Relaxed crystal structures

YHI2 (P63/mmc), relaxed in r2SCAN+D4:
{"group": "P6_3/mmc", "cell": {"a": 3.992, "c": 15.663}, "sites": [["Y", "2b", 0, 0, 0.25], ["H", "2c", "1/3", "2/3", 0.25], ["I", "4f", "1/3", "2/3", 0.6151]]}

LaHI2 (P63/mmc), relaxed in r2SCAN+D4:
{"group": "P6_3/mmc", "cell": {"a": 4.226, "c": 15.766}, "sites": [["La", "2b", 0, 0, 0.25], ["H", "2c", "1/3", "2/3", 0.25], ["I", "4f", "1/3", "2/3", 0.6116]]}

HI (Cmc21), relaxed in r2SCAN+D4:
{"group": "Cmc2_1", "cell": {"a": 6.761, "b": 5.828, "c": 5.929}, "sites": [["I", "4a", 0, 0.2687, 0], ["H", "4a", 0, 0.0651, 0.1908]]}

YI3 (R-3), relaxed in r2SCAN+D4:
{"group": "R-3", "cell": {"a": 7.554, "c": 21.131}, "sites": [["Y", "6c", 0, 0, 0.1664], ["I", "18f", 0.3341, 0.3212, 0.0837]]}

LuHI2 (R3m), relaxed in r2SCAN+D4:
{"group": "R3m", "cell": {"a": 3.908, "c": 23.373}, "sites": [["Lu", "3a", 0, 0, 0], ["H", "3a", 0, 0, 0.6667], ["I", "3a", 0, 0, 0.4224], ["I", "3a", 0, 0, 0.2443]]}

SiHI (P21/m), relaxed in r2SCAN+D4:
{"group": "P2_1/m", "cell": {"a": 4.751, "b": 4.028, "c": 8.753, "beta": 101.75}, "sites": [["Si", "2e", 0.9459, 0.25, 0.0595], ["I", "2e", 0.2172, 0.25, 0.3304], ["H", "2e", 0.6356, 0.25, 0.0643]]}

Cu3I4 (P-43m), relaxed in r2SCAN+D4:
{"group": "P-43m", "cell": {"a": 5.904}, "sites": [["Cu", "3c", 0, 0.5, 0.5], ["I", "4e", 0.245, 0.245, 0.245]]}

ThH2I2 (P-3m1), relaxed in r2SCAN+D4:
{"group": "P-3m1", "cell": {"a": 3.964, "c": 8.417}, "sites": [["Th", "1a", 0, 0, 0], ["H", "2d", "1/3", "2/3", 0.9515], ["I", "2d", "1/3", "2/3", 0.2864]]}

YHI2 (P3m1), relaxed in r2SCAN+D4:
{"group": "P3m1", "cell": {"a": 3.938, "c": 8.09}, "sites": [["Y", "1a", 0, 0, 0], ["H", "1b", "1/3", "2/3", 0.9598], ["I", "1b", "1/3", "2/3", 0.2891], ["I", "1c", "2/3", "1/3", 0.737]]}

ScHI2 (R3m), relaxed in r2SCAN+D4:
{"group": "R3m", "cell": {"a": 3.808, "c": 22.968}, "sites": [["Sc", "3a", 0, 0, 0], ["H", "3a", 0, 0, 0.6667], ["I", "3a", 0, 0, 0.4209], ["I", "3a", 0, 0, 0.2458]]}
